Relaxed structures: I-42d CuGaS2(110) on P-4m2 InGaSb2(100) [zincblende (110)]

3 cells of CuGaS2(110) on 4 of InGaSb2(100), with [1-11] along [001]; the film is strained by −0.6% and −3.0% in the plane and +1.2% along its normal. The learned potential PET-MAD placed the film on the substrate, for up to three pairs of terminations. DFT then relaxed up to 6 Å on each side of the interface, with the rest of the substrate held and the rest of the film rigid, and the same atoms of each slab alone.

The interface (36 Cu, 56 Ga, 20 In, 72 S and 40 Sb atoms), relaxed in r2SCAN+rVV10:
224
Lattice="0 6.3882 0 -17.7786 0 0 0 0 57.6" pbc="T T F"
Sb -13.337 1.559 6.949
Sb -8.892 1.559 6.949
Sb -4.447 1.559 6.949
Sb -0.003 1.559 6.949
Ga -15.559 2.757 7.81
Ga -11.115 2.757 7.81
Ga -6.67 2.757 7.81
Ga -2.225 2.757 7.81
In -17.776 0.079 9.382
In -13.331 0.079 9.382
In -8.887 0.079 9.382
In -4.442 0.079 9.382
Sb -15.557 4.736 9.542
Sb -11.112 4.736 9.542
Sb -6.668 4.736 9.542
Sb -2.223 4.736 9.542
Sb -13.334 1.708 11.71
Sb -8.889 1.708 11.71
Sb -4.445 1.708 11.71
Sb 0 1.708 11.71
Ga -15.556 3.194 11.71
Ga -11.112 3.194 11.71
Ga -6.667 3.194 11.71
Ga -2.222 3.194 11.71
In -13.334 0 13.932
In -8.889 0 13.932
In -4.445 0 13.932
In 0 0 13.932
Sb -15.556 4.681 13.932
Sb -11.112 4.681 13.932
Sb -6.667 4.681 13.932
Sb -2.222 4.681 13.932
Sb -13.334 1.708 16.155
Sb -8.889 1.708 16.155
Sb -4.445 1.708 16.155
Sb 0 1.708 16.155
Ga -15.556 3.194 16.155
Ga -11.112 3.194 16.155
Ga -6.667 3.194 16.155
Ga -2.222 3.194 16.155
In -13.334 0 18.377
In -8.889 0 18.377
In -4.445 0 18.377
In 0 0 18.377
Sb -15.556 4.681 18.377
Sb -11.112 4.681 18.377
Sb -6.667 4.681 18.377
Sb -2.222 4.681 18.377
Sb -13.334 1.708 20.599
Sb -8.889 1.708 20.599
Sb -4.445 1.708 20.599
Sb 0 1.708 20.599
Ga -15.556 3.194 20.599
Ga -11.112 3.194 20.599
Ga -6.667 3.194 20.599
Ga -2.222 3.194 20.599
Sb -15.634 4.689 22.771
Sb -11.079 4.75 22.803
Sb -6.747 4.659 22.791
Sb -2.192 4.716 22.808
In -13.39 6.332 22.794
In -4.5 6.306 22.801
In -17.774 0.102 22.894
In -8.87 0.093 22.883
Ga -11.151 2.973 24.763
Ga -2.2 3.026 24.903
Sb -13.419 1.705 24.971
Sb -4.465 1.694 24.962
Ga -15.527 3.29 25.023
Ga -6.571 3.314 25.068
Sb -17.719 1.717 25.202
Sb -8.854 1.672 25.249
Sb -2.648 4.97 26.554
Sb -15.194 5.155 26.909
In -9.102 5.78 27.065
In -0.079 5.929 27.074
Sb -6.499 4.907 27.155
In -13.016 0.806 27.635
In -4.864 0.785 27.588
Sb -10.721 3.428 27.567
Ga -14.595 4.184 29.239
S -15.239 1.987 29.316
S -6.515 2.01 29.309
Ga -8.757 2.394 29.293
S -3.396 4.246 29.294
Ga -3.023 0.221 29.375
S -0.715 0.199 29.413
Cu -5.668 4.102 29.444
S -9.506 0.202 29.508
S -12.266 4.228 29.46
Cu -11.729 6.375 29.649
Cu -17.374 1.998 29.906
S -15.3 5.265 31.2
S -6.358 5.345 31.249
Cu -17.563 5.562 31.206
Ga -14.618 1.044 31.301
Cu -5.81 1.182 31.28
Ga -2.752 3.249 31.263
S -9.359 3.296 31.327
Ga -8.62 5.432 31.301
S -3.534 1.139 31.422
S -12.359 1.168 31.423
Cu -11.607 3.31 31.395
S -0.478 3.379 31.366
S -9.348 0.078 33.206
Cu -2.733 0.081 33.242
S -0.479 0.083 33.198
Ga -17.557 2.242 33.222
S -15.3 2.157 33.186
Cu -8.689 2.236 33.212
S -6.435 2.199 33.219
Cu -14.656 4.338 33.183
S -12.383 4.336 33.238
S -3.437 4.325 33.182
Ga -5.701 4.352 33.205
Ga -11.611 0.075 33.253
S -12.35 1.139 35.111
S -3.443 1.141 35.11
Cu -14.612 1.169 35.111
Ga -5.704 1.162 35.108
Ga -11.63 3.291 35.108
S -9.369 3.27 35.11
Cu -2.759 3.298 35.111
S -0.498 3.268 35.111
Ga -17.556 5.42 35.108
S -15.295 5.4 35.11
Cu -8.685 5.428 35.111
S -6.424 5.397 35.111
Cu -11.647 0.107 37.006
S -9.385 0.073 37.009
Ga -2.74 0.097 37.015
S -0.479 0.078 37.01
Cu -17.573 2.236 37.006
S -15.312 2.203 37.009
Ga -8.666 2.227 37.015
S -6.405 2.208 37.01
S -12.331 4.337 37.01
S -3.459 4.332 37.009
Ga -14.592 4.356 37.015
Cu -5.721 4.366 37.006
S -12.332 1.141 38.908
S -3.461 1.139 38.91
Ga -14.593 1.162 38.906
Cu -5.722 1.169 38.909
Cu -11.649 3.298 38.909
S -9.387 3.268 38.91
Ga -2.741 3.291 38.906
S -0.479 3.27 38.908
Cu -17.575 5.428 38.909
S -15.313 5.397 38.91
Ga -8.667 5.42 38.906
S -6.406 5.4 38.908
Ga -11.629 0.097 40.813
S -9.368 0.078 40.809
Cu -2.757 0.107 40.804
S -0.496 0.073 40.807
Ga -17.556 2.227 40.813
S -15.294 2.208 40.809
Cu -8.684 2.236 40.804
S -6.422 2.203 40.807
S -12.348 4.332 40.807
S -3.442 4.337 40.809
Cu -14.61 4.366 40.804
Ga -5.703 4.356 40.813
S -12.35 1.139 42.708
S -3.443 1.141 42.706
Cu -14.612 1.169 42.708
Ga -5.704 1.162 42.704
Ga -11.63 3.291 42.704
S -9.369 3.27 42.706
Cu -2.759 3.298 42.708
S -0.498 3.268 42.708
Ga -17.556 5.42 42.704
S -15.295 5.4 42.706
Cu -8.685 5.428 42.708
S -6.424 5.397 42.708
Cu -11.647 0.107 44.603
S -9.385 0.073 44.605
Ga -2.74 0.097 44.612
S -0.479 0.078 44.607
Cu -17.573 2.236 44.603
S -15.312 2.203 44.605
Ga -8.666 2.227 44.612
S -6.405 2.208 44.607
S -12.331 4.337 44.607
S -3.459 4.332 44.605
Ga -14.592 4.356 44.612
Cu -5.721 4.366 44.603
S -12.322 1.119 46.501
Cu -5.719 1.149 46.499
S -3.448 1.149 46.528
Ga -14.579 1.18 46.496
S -0.47 3.248 46.501
Cu -11.645 3.278 46.499
S -9.374 3.279 46.528
Ga -2.727 3.309 46.496
Cu -17.571 5.407 46.499
S -15.3 5.408 46.528
Ga -8.653 5.439 46.496
S -6.396 5.378 46.501
Ga -11.634 0.029 48.41
S -0.572 0.038 48.389
S -9.369 0.15 48.356
Ga -17.56 2.158 48.41
S -6.498 2.168 48.389
S -15.295 2.279 48.356
S -12.424 4.297 48.389
Ga -5.707 4.287 48.41
S -3.443 4.408 48.356
Cu -2.905 0.282 48.609
Cu -8.832 2.412 48.609
Cu -14.758 4.541 48.609
Cu -14.42 0.825 49.755
Ga -5.313 0.852 49.778
Ga -11.239 2.981 49.778
Cu -2.568 2.954 49.755
Ga -17.166 5.111 49.778
Cu -8.494 5.083 49.755
S -12.264 1.07 50.316
S -0.411 3.2 50.316
S -6.338 5.329 50.316
S -3.374 1.138 50.669
S -9.301 3.268 50.669
S -15.227 5.397 50.669

The strained slab of I-42d CuGaS2(110) alone (36 Cu, 36 Ga and 72 S atoms), relaxed in r2SCAN+rVV10:
144
Lattice="0 6.3882 0 -17.7786 0 0 0 0 35.84" pbc="T T F"
S -0.431 0.082 7.099
S -6.357 2.211 7.099
S -12.283 4.341 7.099
S -9.329 0.014 7.453
S -15.255 2.143 7.453
S -3.402 4.273 7.453
Cu -17.413 1.9 8.003
Ga -8.303 1.931 7.985
Cu -5.561 4.029 8.003
Ga -14.229 4.061 7.985
Cu -11.487 6.159 8.003
Ga -2.377 6.19 7.985
Cu -5.878 1.337 9.146
Cu -11.804 3.466 9.146
Cu -17.73 5.596 9.146
Ga -14.623 1.105 9.362
S -3.561 1.109 9.387
S -12.354 1.214 9.421
S -9.487 3.239 9.387
Ga -2.771 3.235 9.362
S -0.501 3.343 9.421
S -15.413 5.368 9.387
Ga -8.697 5.364 9.362
S -6.428 5.473 9.421
S -0.502 0.085 11.246
S -6.428 2.214 11.245
S -12.354 4.344 11.245
Ga -11.635 0.117 11.286
S -9.377 0.059 11.274
Cu -2.776 0.094 11.273
Ga -17.562 2.246 11.286
S -15.303 2.189 11.274
Cu -8.702 2.224 11.273
S -3.451 4.318 11.274
Cu -14.628 4.353 11.273
Ga -5.709 4.375 11.286
S -12.37 1.143 13.172
S -3.462 1.145 13.171
Cu -14.631 1.173 13.172
Ga -5.724 1.166 13.168
Ga -11.65 3.295 13.168
S -9.389 3.275 13.171
Cu -2.779 3.303 13.172
S -0.517 3.272 13.172
Ga -17.576 5.425 13.168
S -15.315 5.404 13.171
Cu -8.705 5.432 13.172
S -6.444 5.402 13.172
Cu -11.666 0.111 15.067
S -9.405 0.078 15.069
Ga -2.76 0.102 15.076
S -0.499 0.083 15.071
Cu -17.593 2.241 15.067
S -15.331 2.207 15.069
Ga -8.686 2.231 15.076
S -6.425 2.212 15.071
S -12.351 4.341 15.071
S -3.479 4.337 15.069
Ga -14.612 4.36 15.076
Cu -5.74 4.37 15.067
S -12.352 1.145 16.969
S -3.481 1.143 16.971
Ga -14.613 1.166 16.967
Cu -5.742 1.173 16.97
Cu -11.668 3.303 16.97
S -9.407 3.272 16.971
Ga -2.76 3.295 16.967
S -0.499 3.275 16.969
Cu -17.595 5.432 16.97
S -15.333 5.402 16.971
Ga -8.687 5.425 16.967
S -6.426 5.404 16.969
Ga -11.649 0.102 18.874
S -9.388 0.083 18.87
Cu -2.777 0.111 18.865
S -0.516 0.078 18.868
Ga -17.575 2.231 18.874
S -15.314 2.212 18.87
Cu -8.703 2.241 18.865
S -6.442 2.207 18.868
S -12.368 4.337 18.868
S -3.462 4.341 18.87
Cu -14.63 4.37 18.865
Ga -5.723 4.36 18.874
S -12.37 1.143 20.769
S -3.462 1.145 20.767
Cu -14.631 1.173 20.768
Ga -5.724 1.166 20.765
Ga -11.65 3.295 20.765
S -9.389 3.275 20.767
Cu -2.779 3.303 20.768
S -0.517 3.272 20.769
Ga -17.576 5.425 20.765
S -15.315 5.404 20.767
Cu -8.705 5.432 20.768
S -6.444 5.402 20.769
Cu -11.666 0.111 22.663
S -9.405 0.078 22.666
Ga -2.76 0.102 22.672
S -0.499 0.083 22.668
Cu -17.593 2.241 22.663
S -15.331 2.207 22.666
Ga -8.686 2.231 22.672
S -6.425 2.212 22.668
S -12.351 4.341 22.668
S -3.479 4.337 22.666
Ga -14.612 4.36 22.672
Cu -5.74 4.37 22.663
S -12.342 1.123 24.561
Ga -14.599 1.185 24.557
Cu -5.739 1.153 24.56
S -3.467 1.154 24.589
Cu -11.665 3.282 24.56
S -9.394 3.283 24.589
Ga -2.746 3.314 24.557
S -0.489 3.253 24.561
Cu -17.591 5.412 24.56
S -15.32 5.413 24.589
Ga -8.672 5.443 24.557
S -6.416 5.382 24.561
S -0.592 0.043 26.45
S -9.389 0.154 26.417
S -6.518 2.172 26.45
S -15.315 2.283 26.417
S -12.444 4.301 26.45
S -3.462 4.413 26.417
Ga -11.653 0.033 26.471
Ga -17.58 2.162 26.471
Ga -5.727 4.292 26.471
Cu -2.925 0.287 26.67
Cu -8.851 2.416 26.67
Cu -14.778 4.545 26.67
Cu -14.44 0.829 27.816
Ga -5.333 0.856 27.839
Ga -11.259 2.986 27.839
Cu -2.587 2.958 27.816
Ga -17.185 5.115 27.839
Cu -8.514 5.088 27.816
S -12.284 1.075 28.377
S -0.431 3.204 28.377
S -6.357 5.333 28.377
S -3.394 1.143 28.729
S -9.32 3.272 28.729
S -15.247 5.401 28.729

The interface (36 Cu, 56 Ga, 20 In, 72 S and 40 Sb atoms), relaxed in r2SCAN+rVV10:
224
Lattice="0 6.3882 0 -17.7786 0 0 0 0 57.6" pbc="T T F"
Sb -15.563 4.46 7.049
Sb -11.119 4.46 7.049
Sb -6.674 4.46 7.049
Sb -2.229 4.46 7.049
In -13.341 5.939 7.8
In -8.896 5.939 7.8
In -4.452 5.939 7.8
In -0.007 5.939 7.8
Ga -15.551 3.246 9.432
Ga -11.106 3.246 9.432
Ga -6.662 3.246 9.432
Ga -2.217 3.246 9.432
Sb -17.775 1.752 9.492
Sb -13.331 1.752 9.492
Sb -8.886 1.752 9.492
Sb -4.441 1.752 9.492
In -13.334 0 11.709
In -8.889 0 11.709
In -4.445 0 11.709
In 0 0 11.709
Sb -15.556 4.681 11.709
Sb -11.112 4.681 11.709
Sb -6.667 4.681 11.709
Sb -2.222 4.681 11.709
Sb -13.334 1.708 13.931
Sb -8.889 1.708 13.931
Sb -4.445 1.708 13.931
Sb 0 1.708 13.931
Ga -15.556 3.194 13.931
Ga -11.112 3.194 13.931
Ga -6.667 3.194 13.931
Ga -2.222 3.194 13.931
In -13.334 0 16.154
In -8.889 0 16.154
In -4.445 0 16.154
In 0 0 16.154
Sb -15.556 4.681 16.154
Sb -11.112 4.681 16.154
Sb -6.667 4.681 16.154
Sb -2.222 4.681 16.154
Sb -13.334 1.708 18.376
Sb -8.889 1.708 18.376
Sb -4.445 1.708 18.376
Sb 0 1.708 18.376
Ga -15.556 3.194 18.376
Ga -11.112 3.194 18.376
Ga -6.667 3.194 18.376
Ga -2.222 3.194 18.376
In -13.334 0 20.598
In -8.889 0 20.598
In -4.445 0 20.598
In 0 0 20.598
Sb -15.556 4.681 20.598
Sb -11.112 4.681 20.598
Sb -6.667 4.681 20.598
Sb -2.222 4.681 20.598
Sb -8.952 1.815 22.771
Sb -0.003 1.783 22.758
Ga -15.432 3.116 22.768
Ga -6.635 3.143 22.753
Ga -11.275 3.166 22.797
Ga -2.256 3.199 22.779
Sb -4.418 1.652 22.879
Sb -13.334 1.496 23.035
Sb -15.534 4.795 24.827
Sb -6.693 4.904 24.767
In -9.04 0.007 24.864
In -0.032 6.363 24.855
Sb -2.164 4.552 25.046
Sb -11.217 4.705 25.039
In -4.33 6.346 25.181
In -13.4 0.051 25.755
Ga -6.908 3.148 26.628
Ga -16.091 3.3 26.914
Sb -4.456 2.098 27.056
Sb -8.925 1.547 27.244
Ga -1.846 2.901 27.153
Sb -17.567 1.179 27.309
Sb -13.417 2.571 27.337
Ga -10.859 3.508 27.392
Ga -13.337 5.493 28.707
S -10.938 5.821 28.85
S -16.703 4.091 29.123
Ga -1.256 3.912 29.227
S -5.162 1.395 29.347
S -7.763 3.911 29.318
S -2.022 6.065 29.312
S -14.003 1.419 29.439
Ga -7.45 1.61 29.422
Cu -16.282 1.906 29.581
Cu -10.065 4.029 29.717
Cu -4.108 5.987 29.93
Cu -10.334 0.161 30.925
Cu -4.209 2.458 31.116
S -13.733 4.805 31.063
Ga -1.292 0.642 31.207
S -10.854 2.494 31.166
Ga -13.152 2.663 31.203
S -1.966 2.802 31.183
Cu -15.978 4.783 31.206
S -16.804 0.536 31.265
S -8.049 0.542 31.318
Ga -7.178 4.84 31.295
S -4.944 4.62 31.375
Cu -13.163 5.778 33.048
Ga -16.081 1.586 33.134
S -13.812 1.567 33.1
Cu -7.203 1.577 33.144
S -4.949 1.551 33.097
Ga -10.188 3.63 33.079
S -16.782 3.745 33.078
S -7.926 3.711 33.124
Cu -1.269 3.719 33.131
S -10.887 5.795 33.072
S -1.938 5.889 33.101
Ga -4.174 5.809 33.163
S -16.805 0.509 35.006
Ga -10.159 0.486 35.002
S -7.898 0.506 35.004
Cu -1.288 0.479 35.005
Cu -13.14 2.608 35.005
S -10.879 2.638 35.006
Ga -4.233 2.615 35.002
S -1.972 2.636 35.004
Ga -16.085 4.745 35.002
Cu -7.214 4.737 35.005
S -13.824 4.765 35.004
S -4.953 4.768 35.006
Cu -16.102 1.541 36.9
S -13.84 1.574 36.903
Ga -7.195 1.55 36.909
S -4.934 1.569 36.905
S -16.786 3.699 36.905
Cu -10.176 3.67 36.9
S -7.914 3.704 36.903
Ga -1.269 3.68 36.909
Ga -13.121 5.809 36.909
S -10.86 5.828 36.905
Cu -4.25 5.799 36.9
S -1.988 5.833 36.903
S -16.787 0.506 38.802
Cu -10.177 0.479 38.803
S -7.916 0.509 38.804
Ga -1.27 0.486 38.8
Ga -13.122 2.615 38.8
S -10.861 2.636 38.802
Cu -4.251 2.608 38.803
S -1.99 2.638 38.804
Cu -16.104 4.737 38.803
Ga -7.196 4.745 38.8
S -13.842 4.768 38.804
S -4.935 4.765 38.802
Cu -7.213 1.541 40.699
Ga -16.084 1.55 40.708
S -13.823 1.569 40.703
S -4.951 1.574 40.701
S -16.803 3.704 40.701
Ga -10.158 3.68 40.708
S -7.897 3.699 40.703
Cu -1.286 3.67 40.699
Cu -13.139 5.799 40.699
S -10.877 5.833 40.701
Ga -4.232 5.809 40.708
S -1.971 5.828 40.703
S -16.805 0.509 42.602
Ga -10.159 0.486 42.599
S -7.898 0.506 42.601
Cu -1.288 0.479 42.602
Cu -13.14 2.608 42.602
S -10.879 2.638 42.602
Ga -4.233 2.615 42.599
S -1.972 2.636 42.601
Ga -16.085 4.745 42.599
Cu -7.214 4.737 42.602
S -13.824 4.765 42.601
S -4.953 4.768 42.602
Cu -16.102 1.541 44.497
S -13.84 1.574 44.5
Ga -7.195 1.55 44.506
S -4.934 1.569 44.501
S -16.786 3.699 44.501
Cu -10.176 3.67 44.497
S -7.914 3.704 44.5
Ga -1.269 3.68 44.506
Ga -13.121 5.809 44.506
S -10.86 5.828 44.501
Cu -4.25 5.799 44.497
S -1.988 5.833 44.5
S -16.777 0.529 46.395
Cu -10.174 0.499 46.394
S -7.903 0.498 46.422
Ga -1.255 0.468 46.39
Ga -13.108 2.597 46.39
Cu -4.248 2.628 46.394
S -1.977 2.628 46.422
S -10.851 2.658 46.395
Ga -7.182 4.726 46.39
Cu -16.1 4.758 46.394
S -13.829 4.757 46.422
S -4.925 4.788 46.395
S -13.824 1.498 48.25
Ga -16.089 1.619 48.304
S -5.027 1.609 48.283
S -7.898 3.627 48.25
S -16.879 3.739 48.283
Ga -10.163 3.748 48.304
S -1.972 5.757 48.25
S -10.953 5.868 48.283
Ga -4.236 5.878 48.304
Cu -7.361 1.365 48.503
Cu -1.434 3.495 48.503
Cu -13.287 5.624 48.503
Cu -1.097 0.823 49.649
Cu -12.949 2.952 49.649
Cu -7.023 5.082 49.649
Ga -9.768 0.796 49.673
Ga -3.842 2.925 49.673
Ga -15.694 5.055 49.673
S -16.719 0.577 50.21
S -10.793 2.707 50.21
S -4.867 4.836 50.21
S -7.83 0.509 50.563
S -1.903 2.639 50.563
S -13.756 4.768 50.563
